Relaxed structures from a DFT study of H2O2 adsorbed on amorphous SiO2 with 4.1 OH per nm²

They can include metastable forms and reference structures, such as a clean host or a free molecule. Learned potentials proposed many of the starting structures, and made any amorphous part.

A slab (H14O62Si29), relaxed in r2SCAN+rVV10 with the first 34 atoms held:
105
Lattice="12.0481 0 0 -0.1842 12.0409 0 0 0 28" pbc="T T F"
H 6.495 8.504 5
H 1.397 2.37 5.221
H 5.891 4.253 5.189
H 11.44 11.547 5.236
O 0.269 11.591 5.618
O 0.771 2.226 5.933
O 8.161 3.645 6.092
H 10.633 4.226 6.212
Si 6.606 3.958 6.436
Si 6.571 8.685 6.449
Si 0.771 0.764 6.654
O 7.192 10.182 6.744
H 2.94 4.14 6.884
Si 9.444 3.98 7.027
O 5.941 2.668 7.147
O 7.549 7.546 7.092
O 5.076 8.57 7.086
O 2.237 0.405 7.21
O 6.488 5.182 7.481
O 9.145 0.083 7.704
O 11.695 0.874 7.784
O 9.067 5.368 7.81
O 3.884 10.753 7.875
O 9.703 2.679 7.951
Si 7.654 6.183 7.968
Si 7.948 10.878 8
Si 3.326 0.06 8.346
Si 10.2 1.178 8.301
Si 4.285 9.267 8.312
O 8.806 9.659 8.647
O 2.967 8.441 8.835
O 6.863 11.426 9.101
O 5.329 9.28 9.562
O 2.308 11.819 9.685
Si 3.015 4.292 8.331
O 3.014 5.888 8.459
O 4.471 1.164 8.66
Si 5.368 2.514 8.67
O 4.384 3.744 8.99
O 1.807 3.586 9.156
O 7.32 6.419 9.535
Si 2.854 7.019 9.571
O 6.527 2.618 9.816
O 10.36 1.101 9.9
Si 9.197 9.469 10.214
O 1.411 6.781 10.276
O 10.684 9.993 10.492
O 11.735 3.285 10.568
O 4.137 7.028 10.575
Si 1.303 3.31 10.674
O 9.001 7.956 10.711
Si 7.11 11.491 10.705
O 9.042 3.186 10.767
Si 10.452 2.372 10.908
Si 4.963 8.401 10.912
O 7.979 0.859 11.03
Si 7.614 2.431 11.01
Si 7.656 7.078 10.966
Si 2.012 0.279 11.143
O 8.181 10.36 11.104
O 1.958 1.916 11.228
O 0.331 11.788 11.372
O 6.41 7.998 11.489
O 1.733 4.574 11.639
Si 1.186 6.121 11.746
O 5.867 11.333 11.727
O 3.97 9.258 11.849
Si 11.439 10.56 11.801
O 7.938 6.043 12.165
O 11.723 6.134 12.336
O 0.254 9.309 12.341
O 2.76 11.618 12.271
O 10.701 1.815 12.395
O 7.15 2.744 12.528
O 1.976 7.168 12.716
O 10.374 11.196 12.879
Si 3.369 10.272 12.96
Si 10.293 0.672 13.446
Si 1.175 8.444 13.368
H 7.995 10.365 13.442
Si 5.952 11.278 13.381
H 2.374 3.662 13.628
Si 8.25 6.454 13.725
O 9.705 7.204 13.727
O 8.755 0.908 13.834
Si 11.19 6.591 13.832
Si 7.398 1.844 13.887
O 2.281 9.494 13.886
O 7.129 10.253 13.85
O 4.57 10.682 13.938
O 6.235 0.727 13.96
O 0.581 3.28 14.008
H 7.02 8.315 14.144
H 0.389 2.405 14.399
O 7.11 7.377 14.368
O 0.138 7.761 14.408
O 1.923 3.559 14.481
H 11.703 4.534 14.609
O 8.392 5.102 14.618
O 11.301 0.95 14.704
O 11.115 5.303 14.808
H 9.315 4.955 14.901
H 7.596 3.698 15.069
O 7.347 2.758 15.187
H 11.206 0.45 15.516

A slab (H14O62Si29), relaxed in r2SCAN+rVV10 with the first 34 atoms held:
105
Lattice="12.0481 0 0 -0.1842 12.0409 0 0 0 28" pbc="T T F"
H 6.495 8.504 5
H 1.397 2.37 5.221
H 5.891 4.253 5.189
H 11.44 11.547 5.236
O 0.269 11.591 5.618
O 0.771 2.226 5.933
O 8.161 3.645 6.092
H 10.633 4.226 6.212
Si 6.606 3.958 6.436
Si 6.571 8.685 6.449
Si 0.771 0.764 6.654
O 7.192 10.182 6.744
H 2.94 4.14 6.884
Si 9.444 3.98 7.027
O 5.941 2.668 7.147
O 7.549 7.546 7.092
O 5.076 8.57 7.086
O 2.237 0.405 7.21
O 6.488 5.182 7.481
O 9.145 0.083 7.704
O 11.695 0.874 7.784
O 9.067 5.368 7.81
O 3.884 10.753 7.875
O 9.703 2.679 7.951
Si 7.654 6.183 7.968
Si 7.948 10.878 8
Si 3.326 0.06 8.346
Si 10.2 1.178 8.301
Si 4.285 9.267 8.312
O 8.806 9.659 8.647
O 2.967 8.441 8.835
O 6.863 11.426 9.101
O 5.329 9.28 9.562
O 2.308 11.819 9.685
Si 3.007 4.296 8.33
O 3.009 5.892 8.456
O 4.473 1.163 8.661
Si 5.361 2.518 8.666
O 4.377 3.746 8.987
O 1.798 3.599 9.157
O 7.329 6.425 9.537
Si 2.853 7.019 9.571
O 6.528 2.636 9.803
O 10.338 1.089 9.903
Si 9.201 9.478 10.215
O 1.411 6.791 10.278
O 10.685 10.009 10.489
O 11.728 3.256 10.563
O 4.14 7.023 10.57
Si 1.297 3.311 10.675
O 9.004 7.968 10.724
Si 7.103 11.486 10.703
O 9.041 3.174 10.79
Si 10.448 2.348 10.926
Si 4.961 8.398 10.909
O 7.939 0.865 11.042
Si 7.601 2.44 11.004
Si 7.66 7.085 10.969
Si 2.018 0.288 11.141
O 8.189 10.372 11.105
O 1.966 1.922 11.217
O 0.334 11.806 11.364
O 6.408 7.996 11.493
O 1.678 4.577 11.646
Si 1.167 6.125 11.742
O 5.86 11.296 11.719
O 3.956 9.249 11.841
Si 11.441 10.584 11.797
O 7.949 6.043 12.164
O 11.689 6.173 12.31
O 0.261 9.326 12.318
O 2.768 11.621 12.266
O 10.708 1.806 12.417
O 7.109 2.766 12.517
O 1.948 7.168 12.727
O 10.391 11.215 12.884
Si 3.364 10.269 12.951
Si 1.168 8.467 13.357
Si 5.944 11.251 13.37
Si 10.282 0.673 13.486
H 8.009 10.392 13.479
Si 8.243 6.41 13.734
O 8.709 0.907 13.786
Si 7.354 1.82 13.834
Si 11.228 6.603 13.825
O 9.709 7.118 13.796
O 6.19 0.715 13.924
O 2.279 9.501 13.883
O 7.134 10.256 13.861
O 4.572 10.648 13.936
H 7.032 8.285 14.148
O 7.12 7.35 14.383
O 0.117 7.813 14.405
O 8.295 5.035 14.599
O 11.405 5.272 14.74
O 11.128 0.892 14.844
H 7.466 3.675 15.02
H 9.137 4.726 14.974
O 7.322 2.713 15.174
H 10.797 2.98 15.369
H 10.604 1.021 15.655
H 11.534 5.368 15.687
O 10.184 3.4 15.998
H 8.68 2.304 16.279
O 9.59 2.25 16.653

A slab (H14O62Si29), relaxed in r2SCAN+rVV10 with the first 34 atoms held:
105
Lattice="12.0481 0 0 -0.1842 12.0409 0 0 0 28" pbc="T T F"
H 6.495 8.504 5
H 1.397 2.37 5.221
H 5.891 4.253 5.189
H 11.44 11.547 5.236
O 0.269 11.591 5.618
O 0.771 2.226 5.933
O 8.161 3.645 6.092
H 10.633 4.226 6.212
Si 6.606 3.958 6.436
Si 6.571 8.685 6.449
Si 0.771 0.764 6.654
O 7.192 10.182 6.744
H 2.94 4.14 6.884
Si 9.444 3.98 7.027
O 5.941 2.668 7.147
O 7.549 7.546 7.092
O 5.076 8.57 7.086
O 2.237 0.405 7.21
O 6.488 5.182 7.481
O 9.145 0.083 7.704
O 11.695 0.874 7.784
O 9.067 5.368 7.81
O 3.884 10.753 7.875
O 9.703 2.679 7.951
Si 7.654 6.183 7.968
Si 7.948 10.878 8
Si 3.326 0.06 8.346
Si 10.2 1.178 8.301
Si 4.285 9.267 8.312
O 8.806 9.659 8.647
O 2.967 8.441 8.835
O 6.863 11.426 9.101
O 5.329 9.28 9.562
O 2.308 11.819 9.685
Si 3.01 4.295 8.327
O 3.014 5.892 8.442
O 4.471 1.164 8.659
Si 5.36 2.517 8.665
O 4.377 3.746 8.987
O 1.8 3.6 9.157
O 7.344 6.418 9.545
Si 2.855 7.015 9.559
O 6.526 2.633 9.798
O 10.337 1.089 9.903
Si 9.199 9.482 10.219
O 1.405 6.778 10.253
O 10.679 10.018 10.509
O 11.728 3.258 10.556
O 4.138 7.016 10.563
Si 1.295 3.304 10.67
O 9.007 7.972 10.735
Si 7.098 11.487 10.703
O 9.036 3.18 10.765
Si 10.442 2.355 10.919
Si 4.958 8.392 10.905
Si 7.6 2.445 10.998
Si 7.665 7.085 10.98
Si 2.017 0.28 11.145
O 7.93 0.867 11.053
O 8.182 10.373 11.103
O 1.962 1.916 11.218
O 0.337 11.796 11.379
O 6.404 7.991 11.485
O 1.679 4.571 11.647
Si 1.166 6.123 11.718
O 5.846 11.288 11.705
O 3.948 9.238 11.834
Si 11.424 10.592 11.824
O 7.954 6.068 12.2
O 11.697 6.152 12.312
O 2.771 11.613 12.267
O 10.688 1.83 12.415
O 0.219 9.322 12.363
O 7.115 2.788 12.507
O 1.948 7.169 12.698
Si 3.364 10.257 12.949
O 10.381 11.242 12.906
Si 1.159 8.452 13.359
Si 5.936 11.267 13.354
Si 10.289 0.707 13.508
H 8.052 10.567 13.594
O 8.712 0.943 13.812
Si 7.346 1.836 13.824
Si 8.188 6.451 13.777
O 6.173 0.737 13.882
Si 11.271 6.513 13.858
O 9.739 6.926 13.945
O 2.277 9.485 13.877
O 7.159 10.318 13.859
O 4.579 10.635 13.926
H 7.171 8.501 14.074
O 7.184 7.565 14.327
O 0.147 7.743 14.412
O 7.992 5.119 14.676
O 11.165 0.855 14.847
O 11.51 5.19 14.8
H 0.36 4.854 14.871
H 7.284 3.703 14.962
O 7.272 2.735 15.156
H 8.607 4.968 15.431
H 10.886 1.552 15.463
H 10.479 4.494 16.035
H 8.794 2.661 16.062
O 9.711 2.793 16.397
O 9.71 4.236 16.585

A slab (H14O62Si29), relaxed in r2SCAN+rVV10 with the first 34 atoms held:
105
Lattice="12.0481 0 0 -0.1842 12.0409 0 0 0 28" pbc="T T F"
H 6.495 8.504 5
H 1.397 2.37 5.221
H 5.891 4.253 5.189
H 11.44 11.547 5.236
O 0.269 11.591 5.618
O 0.771 2.226 5.933
O 8.161 3.645 6.092
H 10.633 4.226 6.212
Si 6.606 3.958 6.436
Si 6.571 8.685 6.449
Si 0.771 0.764 6.654
O 7.192 10.182 6.744
H 2.94 4.14 6.884
Si 9.444 3.98 7.027
O 5.941 2.668 7.147
O 7.549 7.546 7.092
O 5.076 8.57 7.086
O 2.237 0.405 7.21
O 6.488 5.182 7.481
O 9.145 0.083 7.704
O 11.695 0.874 7.784
O 9.067 5.368 7.81
O 3.884 10.753 7.875
O 9.703 2.679 7.951
Si 7.654 6.183 7.968
Si 7.948 10.878 8
Si 3.326 0.06 8.346
Si 10.2 1.178 8.301
Si 4.285 9.267 8.312
O 8.806 9.659 8.647
O 2.967 8.441 8.835
O 6.863 11.426 9.101
O 5.329 9.28 9.562
O 2.308 11.819 9.685
Si 3.032 4.305 8.325
O 3.048 5.901 8.444
O 4.47 1.164 8.66
Si 5.37 2.511 8.668
O 4.391 3.744 8.991
O 1.816 3.615 9.152
O 7.322 6.419 9.536
Si 2.863 7.015 9.569
O 6.536 2.615 9.802
O 10.351 1.095 9.902
Si 9.198 9.473 10.215
O 1.425 6.727 10.269
O 11.729 3.278 10.529
O 10.682 10.001 10.5
O 4.139 7.032 10.581
Si 1.295 3.311 10.65
O 9.005 7.959 10.709
Si 7.109 11.493 10.705
O 9.044 3.182 10.773
Si 10.453 2.366 10.911
Si 4.965 8.406 10.915
O 7.969 0.863 11.046
Si 7.611 2.436 11.007
Si 7.66 7.083 10.965
Si 2.01 0.279 11.142
O 8.178 10.36 11.102
O 1.943 1.919 11.219
O 0.333 11.788 11.371
O 6.412 8.001 11.489
O 1.685 4.541 11.677
O 5.865 11.329 11.725
Si 1.193 6.115 11.761
Si 11.419 10.584 11.815
O 3.975 9.266 11.851
O 7.946 6.053 12.169
O 2.768 11.63 12.268
O 10.742 1.845 12.405
O 11.733 6.123 12.365
O 0.215 9.33 12.38
O 7.12 2.777 12.509
O 1.972 7.211 12.682
O 10.352 11.248 12.863
Si 3.374 10.283 12.961
Si 1.169 8.464 13.372
Si 5.959 11.289 13.377
Si 10.309 0.711 13.479
H 8.027 10.423 13.506
H 1.37 3.468 13.59
Si 8.255 6.47 13.727
O 9.718 7.198 13.743
O 8.769 1.023 13.838
O 6.242 0.743 13.942
Si 7.376 1.889 13.873
Si 11.204 6.593 13.855
O 2.284 9.508 13.883
O 7.142 10.278 13.859
O 4.579 10.69 13.938
H 7.042 8.344 14.14
O 7.12 7.404 14.363
O 0.163 7.749 14.425
O 1.255 3.67 14.535
O 1.995 4.914 14.624
O 8.371 5.119 14.628
O 11.271 0.776 14.775
H 11.817 4.651 14.822
O 11.09 5.302 14.835
H 9.289 4.954 14.914
H 2.814 4.617 15.047
H 7.537 3.739 15.061
O 7.255 2.807 15.17
H 11.11 1.434 15.452
